Crystal record: Co2Al3Si (Fd-3m)

The starting structure is a guess, made by putting other elements into another crystal's structure, and relaxing or resizing it with learned potentials.

Our DFT code relaxed the cell in r2SCAN, with our DFT code's soft PAW datasets, plane waves to 500 eV, Gaussian smearing of 0.1 eV. A copy was also relaxed with PBEsol (our DFT code), the machine-learned potential PET-OMat-S and the hybrid HSE06 (our DFT code).

Computing times, on virtual CPUs of a shared AMD EPYC server
Method | k-points | One run
r2SCAN (our DFT code) | 6×6×6 | 66 s on 1 CPU
r2SCAN (VASP) | 6×6×6 | not given
PBEsol (our DFT code) | 6×6×6 | 45 s on 1 CPU
r2SCAN (our DFT code, second run) | 6×6×6 | 30 s on 1 CPU
HSE06 (our DFT code) | 6×6×6 | 68 s on 16 CPUs
HISS (our DFT code) | 6×6×6 | 61 s on 16 CPUs
PET-OMat-S | n/a | under 1 s on 1 CPU
One run is the wall time to compute the 24-atom cell from scratch, at fixed geometry with those k-points, plus any analysis of its bands, orbitals and charges, which differs between methods.

The properties listed below are for a state with no moment on Co. HSE06 tends to make a metal's bands too wide and its moments too large, so a GGA is often nearer to measurement. The density of states is a broadened average over interpolated bands, and can be 20% or more from the value at the Fermi level itself.

The crystal is cubic (Fd-3m). Its primitive cell in POSCAR format:
Co2Al3Si
1.0
0 5.3086 5.3086
5.3086 0 5.3086
5.3086 5.3086 0
Al Si Co
12 4 8
Direct
0.45 0.05 0.05
0.8 0.2 0.2
0.8 0.2 0.8
0.45 0.05 0.45
0.05 0.45 0.45
0.2 0.8 0.8
0.2 0.8 0.2
0.05 0.45 0.05
0.8 0.8 0.2
0.45 0.45 0.05
0.2 0.2 0.8
0.05 0.05 0.45
0.625 0.625 0.625
0.125 0.625 0.625
0.625 0.625 0.125
0.625 0.125 0.625
0.841 0.841 0.841
0.409 0.409 0.409
0.7731 0.409 0.409
0.4769 0.841 0.841
0.841 0.841 0.4769
0.409 0.409 0.7731
0.409 0.7731 0.409
0.841 0.4769 0.841

Formation energy (eV/atom): r2SCAN gives −0.460, PBEsol gives −0.559, PET-OMat-S gives −0.484, HSE06 gives −0.362
Bulk modulus (GPa): PBEsol gives 162, PET-OMat-S gives 144, HSE06 gives 169
Density of states within 0.4 eV of E_F (states/eV per atom): r2SCAN gives 0.32, PBEsol gives 0.34, HSE06 gives 0.25
Shear modulus (GPa): PBEsol gives 101, PET-OMat-S gives 82, HSE06 gives 109

At 0 K, PBEsol finds no imaginary vibration at the zone centre.